Relaxed structures: In0.1875Al0.125Ga0.6875As/In0.3125Al0.25Ga0.4375As0.9375Sb0.0625 on GaAs(001)

Each layer is strained to the substrate's lattice, and an alloy is one quasirandom cell.

Bulk In0.3125Al0.25Ga0.4375As0.9375Sb0.0625, strained in its (001) plane (4 Al, 15 As, 7 Ga, 5 In and 1 Sb atoms), relaxed in r2SCAN+rVV10:
32
Lattice="7.9917 0 0 0 7.9917 0 0 0 11.9578" pbc="T T T"
Al 0.137 4.014 0.659
Ga 3.879 4.007 0.676
Ga 0.038 0.005 0.751
Ga 3.963 0.001 0.75
As 5.992 0.075 2.112
Sb 5.988 3.917 2.132
As 2.01 4.016 2.237
As 2.004 7.973 2.217
Ga 2.013 1.977 3.648
Ga 5.965 1.895 3.721
Al 2.022 6.01 3.667
In 5.966 6.089 3.761
As 0.009 1.975 5.063
As 0.132 5.996 5.149
As 3.973 1.891 5.162
As 3.86 6.095 5.25
In 0.041 0.009 6.747
Ga 3.941 0.01 6.744
In 0.041 3.97 6.73
In 3.963 3.977 6.734
As 5.894 7.904 8.213
As 2.087 0.007 8.327
As 6 4.097 8.315
As 2 3.977 8.432
Ga 2.016 1.953 9.776
In 5.982 1.98 9.787
Al 2.013 6.025 9.773
Al 5.976 6.025 9.781
As 0.013 6.038 11.204
As 3.98 6.019 11.23
As 0.119 1.975 11.276
As 3.883 1.982 11.297

A superlattice of the two layers (8 Al, 46 As, 29 Ga, 11 In and 2 Sb atoms), relaxed in r2SCAN:
96
Lattice="7.9917 0 0 0 7.9917 0 0 0 35.375" pbc="T T T"
In 0.043 0.029 0.737
In 3.959 0.032 0.749
Ga 0.013 3.96 0.668
Ga 3.981 3.959 0.701
As 1.975 3.954 2.148
As 6.013 3.977 2.111
As 6 0.001 2.326
As 1.996 0.01 2.407
Ga 6.014 2.046 3.647
Ga 6.012 5.931 3.626
Ga 1.975 2.054 3.697
Ga 1.975 5.916 3.651
As 4.006 2.101 5.036
As 4 5.879 5.013
As 7.979 2.007 5.128
As 7.982 5.972 5.104
Ga 4 3.997 6.535
Ga 7.988 3.997 6.538
In 3.997 7.98 6.54
Al 7.988 7.98 6.552
As 1.999 3.986 7.945
As 5.994 3.995 7.946
As 1.902 7.986 8.081
As 6.086 7.987 8.082
Al 1.984 2.04 9.431
Ga 6.009 2.05 9.426
Ga 1.984 5.935 9.425
Ga 6.008 5.937 9.422
As 3.999 2.094 10.822
As 4.002 5.901 10.817
As 7.986 5.88 10.848
As -0.001 2.113 10.853
In 4.02 7.99 12.348
In 7.968 7.989 12.347
Ga 4.002 4.002 12.354
Ga 7.988 4.001 12.39
As 2.007 4.009 13.805
As 5.988 4.004 13.827
As 1.997 7.983 13.932
As 5.995 7.991 14.01
Ga 1.998 2.015 15.247
Ga 5.994 2.046 15.326
Ga 1.999 5.982 15.292
Ga 5.994 5.953 15.342
As 0.041 2.025 16.705
As 3.957 2.014 16.694
As 0.025 5.984 16.749
As 3.972 5.993 16.738
Ga 0.023 0.03 18.145
Ga 3.979 0.029 18.141
Ga 3.887 3.984 18.118
Al 0.127 3.984 18.151
As 5.992 0.083 19.534
As 2.006 0.006 19.607
Sb 5.975 3.915 19.601
As 2.022 3.993 19.684
Ga 2.014 1.966 21.094
Al 2.024 6.023 21.069
Ga 5.961 1.886 21.168
In 5.964 6.103 21.199
As 0.008 1.971 22.506
As 3.972 1.887 22.607
As 0.141 6.002 22.569
As 3.85 6.1 22.674
In 0.043 0.003 24.185
Ga 3.939 0.006 24.179
In 0.044 3.977 24.164
In 3.962 3.983 24.17
As 5.892 7.902 25.645
As 2.09 0.006 25.759
As 6 4.101 25.757
As 2.001 3.98 25.877
Ga 2.018 1.945 27.215
In 5.977 1.974 27.226
Al 2.016 6.035 27.212
Al 5.971 6.034 27.221
As 0.014 6.065 28.632
As 0.119 1.956 28.71
As 3.879 1.973 28.749
As 3.978 6.037 28.677
Al 0.141 4.022 29.996
Ga 3.875 4.015 30.061
Ga 0.039 0.005 30.185
Ga 3.958 0.003 30.191
Sb 6.012 3.928 31.467
As 5.993 0.08 31.565
As 1.982 4.034 31.59
As 1.999 7.971 31.682
Ga 1.998 2.039 33.041
Ga 5.991 1.96 33.112
Al 1.999 5.962 33.099
In 5.987 6.042 33.161
As 0.015 2.062 34.498
As 3.979 2.068 34.507
As 0.114 5.919 34.621
As 3.877 5.913 34.636
